Relaxed structures from a DFT study of the fcc Al(111) / one sheet of graphene / fcc Al(111) junction

They can include metastable forms and reference structures, such as a clean host or a free molecule. Learned potentials proposed many of the starting structures, and made any amorphous part.

The stack (Al30C8), relaxed in r2SCAN+rVV10 under constraints:
38
Lattice="4.8985 0 0 -2.4493 4.2422 0 0 0 39" pbc="T T F"
Al 3.266 0 6.5
Al 0.816 1.414 6.5
Al -1.633 2.828 6.5
Al 1.633 0 8.8
Al -0.816 1.414 8.8
Al 1.633 2.828 8.8
Al 4.893 0 11.122
Al 2.443 1.414 11.122
Al -0.006 2.828 11.122
Al 3.254 0 13.442
Al 0.805 1.414 13.442
Al 3.254 2.828 13.442
Al 4.078 1.415 15.799
Al 1.626 2.828 15.797
Al -0.821 4.242 15.8
C 2.133 0.187 19.493
C 4.582 0.187 19.493
C -0.316 1.602 19.493
C 2.133 1.602 19.493
C 0.909 2.309 19.493
C 3.357 2.308 19.493
C -1.541 3.723 19.493
C 0.909 3.723 19.493
Al -0.713 1.404 23.187
Al 1.734 2.817 23.191
Al -0.714 4.232 23.187
Al 2.558 1.403 25.544
Al 0.108 2.818 25.544
Al -2.341 4.232 25.544
Al 0.919 1.403 27.864
Al -1.53 2.817 27.865
Al 0.919 4.232 27.864
Al -0.72 1.403 30.186
Al 1.73 2.817 30.186
Al -0.72 4.231 30.186
Al 2.546 1.403 32.486
Al 0.097 2.817 32.486
Al -2.352 4.231 32.486

The stack (Al30C8), relaxed in r2SCAN+rVV10 under constraints:
38
Lattice="4.8985 0 0 -2.4493 4.2422 0 0 0 39" pbc="T T F"
Al 3.266 0 6.5
Al 0.816 1.414 6.5
Al -1.633 2.828 6.5
Al 1.633 0 8.8
Al -0.816 1.414 8.8
Al 1.633 2.828 8.8
Al 4.893 0 11.122
Al 2.443 1.414 11.122
Al -0.006 2.828 11.122
Al 3.255 0 13.442
Al 0.804 1.414 13.442
Al 3.254 2.828 13.442
Al 4.077 1.414 15.8
Al 1.627 2.829 15.8
Al -0.822 4.242 15.795
C 0.312 0.854 19.493
C 2.761 0.854 19.494
C 1.537 1.561 19.493
C 3.986 1.561 19.492
C -0.913 2.976 19.493
C 1.537 2.975 19.493
C 0.312 3.682 19.493
C 2.762 3.682 19.494
Al 1.988 0.433 23.19
Al -0.463 1.846 23.188
Al 1.987 3.26 23.187
Al 3.614 0.432 25.544
Al 1.164 1.846 25.544
Al -1.285 3.26 25.545
Al 0.354 0.432 27.865
Al 2.803 1.846 27.864
Al 0.354 3.26 27.864
Al 1.992 0.432 30.186
Al -0.457 1.846 30.186
Al 1.992 3.26 30.186
Al 3.625 0.432 32.486
Al 1.176 1.846 32.486
Al -1.273 3.26 32.486

The stack (Al30C8), relaxed in r2SCAN+rVV10 under constraints:
38
Lattice="4.8985 0 0 -2.4493 4.2422 0 0 0 39" pbc="T T F"
Al 3.266 0 6.5
Al 0.816 1.414 6.5
Al -1.633 2.828 6.5
Al 1.633 0 8.8
Al -0.816 1.414 8.8
Al 1.633 2.828 8.8
Al 4.893 0 11.122
Al 2.443 1.414 11.122
Al -0.006 2.828 11.122
Al 3.254 0 13.442
Al 0.805 1.414 13.442
Al 3.255 2.828 13.442
Al 4.077 1.414 15.8
Al 1.627 2.829 15.795
Al -0.821 4.242 15.8
C -0.652 1.265 19.49
C 1.797 1.265 19.491
C 0.573 1.972 19.492
C 3.022 1.972 19.492
C -1.877 3.386 19.492
C 0.572 3.386 19.491
C -0.652 4.093 19.489
C 1.797 4.093 19.492
Al 0.847 1.349 23.184
Al 3.295 2.761 23.184
Al 0.847 4.173 23.186
Al 2.473 1.347 25.541
Al 0.024 2.761 25.541
Al 2.473 4.175 25.541
Al 4.112 1.347 27.861
Al 1.663 2.761 27.861
Al -0.787 4.175 27.861
Al 0.852 1.347 30.183
Al 3.301 2.761 30.183
Al 0.852 4.175 30.183
Al 2.485 1.347 32.483
Al 0.036 2.761 32.483
Al 2.485 4.175 32.483

The stack (Al29C8), relaxed in r2SCAN+rVV10 under constraints:
37
Lattice="4.8985 0 0 -2.4493 4.2422 0 0 0 39" pbc="T T F"
Al 3.266 0 6.5
Al 0.816 1.414 6.5
Al -1.633 2.828 6.5
Al 1.633 0 8.8
Al -0.816 1.414 8.8
Al 1.633 2.828 8.8
Al 0.009 0.001 11.094
Al 2.458 1.413 11.094
Al -0.002 2.828 11.09
Al 3.282 0.003 13.4
Al 0.832 1.411 13.4
Al -1.619 2.828 13.396
Al 1.642 0.012 15.65
Al -0.807 1.402 15.65
C -0.805 1.413 19.209
C 1.644 1.413 19.212
C 0.42 2.12 19.212
C 2.869 2.12 19.212
C -2.03 3.534 19.212
C 0.42 3.534 19.212
C -0.805 4.241 19.209
C 1.645 4.24 19.212
Al 0.897 1.326 22.91
Al -1.555 2.738 22.91
Al 0.897 4.151 22.909
Al 2.522 1.324 25.267
Al 0.073 2.738 25.267
Al -2.376 4.152 25.267
Al -0.737 1.324 27.587
Al 1.712 2.738 27.587
Al -0.737 4.152 27.587
Al 0.901 1.324 29.909
Al -1.548 2.738 29.909
Al 0.901 4.152 29.909
Al 2.534 1.324 32.209
Al 0.085 2.738 32.209
Al -2.364 4.152 32.209

The stack (Al30C8), relaxed in r2SCAN+rVV10 under constraints:
38
Lattice="4.8985 0 0 -2.4493 4.2422 0 0 0 39" pbc="T T F"
Al 3.266 0 6.5
Al 0.816 1.414 6.5
Al -1.633 2.828 6.5
Al 1.633 0 8.8
Al -0.816 1.414 8.8
Al 1.633 2.828 8.8
Al 4.892 0 11.122
Al 2.443 1.414 11.122
Al -0.006 2.828 11.122
Al 3.254 0 13.442
Al 0.805 1.414 13.442
Al 3.254 2.828 13.442
Al 1.627 0 15.8
Al 4.078 1.415 15.796
Al 1.627 2.828 15.8
C -0.014 0.601 19.494
C 2.436 0.601 19.494
C -0.014 2.016 19.494
C 2.436 2.016 19.494
C -1.239 2.722 19.493
C 1.211 2.723 19.493
C -1.239 4.137 19.493
C 1.211 4.137 19.493
Al -0.508 1.374 23.189
Al 1.939 2.786 23.189
Al -0.51 4.204 23.188
Al 2.771 1.374 25.562
Al 0.322 2.788 25.562
Al -2.127 4.202 25.562
Al -0.494 1.374 27.898
Al 1.955 2.788 27.897
Al -0.494 4.202 27.897
Al 1.153 1.374 30.214
Al -1.296 2.788 30.214
Al 1.153 4.202 30.214
Al 2.786 1.374 32.514
Al 0.337 2.788 32.514
Al -2.113 4.202 32.514

The stack (Al29C8), relaxed in r2SCAN+rVV10 under constraints:
37
Lattice="4.8985 0 0 -2.4493 4.2422 0 0 0 39" pbc="T T F"
Al 3.266 0 6.5
Al 0.816 1.414 6.5
Al -1.633 2.828 6.5
Al 1.633 0 8.8
Al -0.816 1.414 8.8
Al 1.633 2.828 8.8
Al 0.009 0.001 11.094
Al 2.458 1.413 11.094
Al -0.002 2.828 11.09
Al 3.281 0.004 13.4
Al 0.832 1.411 13.4
Al -1.619 2.828 13.396
Al 1.642 0.012 15.65
Al -0.807 1.402 15.65
C 1.639 0.001 19.211
C 4.089 0.001 19.214
C -0.809 1.416 19.211
C 1.64 1.416 19.214
C 0.415 2.122 19.212
C 2.864 2.123 19.213
C -2.035 3.536 19.213
C 0.416 3.536 19.213
Al 4.536 0.618 22.913
Al 2.09 2.031 22.913
Al -0.36 3.448 22.913
Al 1.257 0.619 25.286
Al 3.706 2.033 25.286
Al 1.257 3.446 25.286
Al 4.523 0.618 27.622
Al 2.073 2.032 27.622
Al -0.376 3.447 27.622
Al 2.875 0.618 29.939
Al 0.426 2.033 29.939
Al 2.875 3.447 29.939
Al 1.242 0.618 32.239
Al 3.691 2.033 32.239
Al 1.242 3.447 32.239

One of the parted halves (Al15C8), relaxed in r2SCAN+rVV10 with the first 6 atoms held:
23
Lattice="4.8985 0 0 -2.4493 4.2422 0 0 0 39" pbc="T T F"
Al 3.266 0 6.5
Al 0.816 1.414 6.5
Al -1.633 2.828 6.5
Al 1.633 0 8.8
Al -0.816 1.414 8.8
Al 1.633 2.828 8.8
Al 4.893 0 11.122
Al 2.443 1.414 11.122
Al -0.006 2.828 11.122
Al 3.254 0 13.443
Al 0.804 1.414 13.443
Al 3.254 2.828 13.443
Al 4.076 1.415 15.8
Al 1.626 2.829 15.8
Al -0.821 4.242 15.797
C 0.003 0.989 19.534
C 2.452 0.989 19.534
C 1.227 1.695 19.534
C 3.676 1.696 19.533
C -1.222 3.11 19.534
C 1.227 3.11 19.533
C 0.003 3.817 19.534
C 2.452 3.817 19.534

One of the parted halves (Al15), relaxed in r2SCAN+rVV10 with the first 6 atoms held:
15
Lattice="4.8985 0 0 -2.4493 4.2422 0 0 0 39" pbc="T T F"
Al 0.852 1.347 30.183
Al 3.301 2.761 30.183
Al 0.852 4.175 30.183
Al 2.485 1.347 32.483
Al 0.036 2.761 32.483
Al 2.485 4.175 32.483
Al 0.847 1.347 23.181
Al 3.297 2.761 23.181
Al 0.848 4.175 23.181
Al 2.473 1.347 25.539
Al 0.023 2.761 25.538
Al 2.473 4.175 25.539
Al 4.111 1.347 27.86
Al 1.662 2.761 27.861
Al -0.787 4.175 27.86
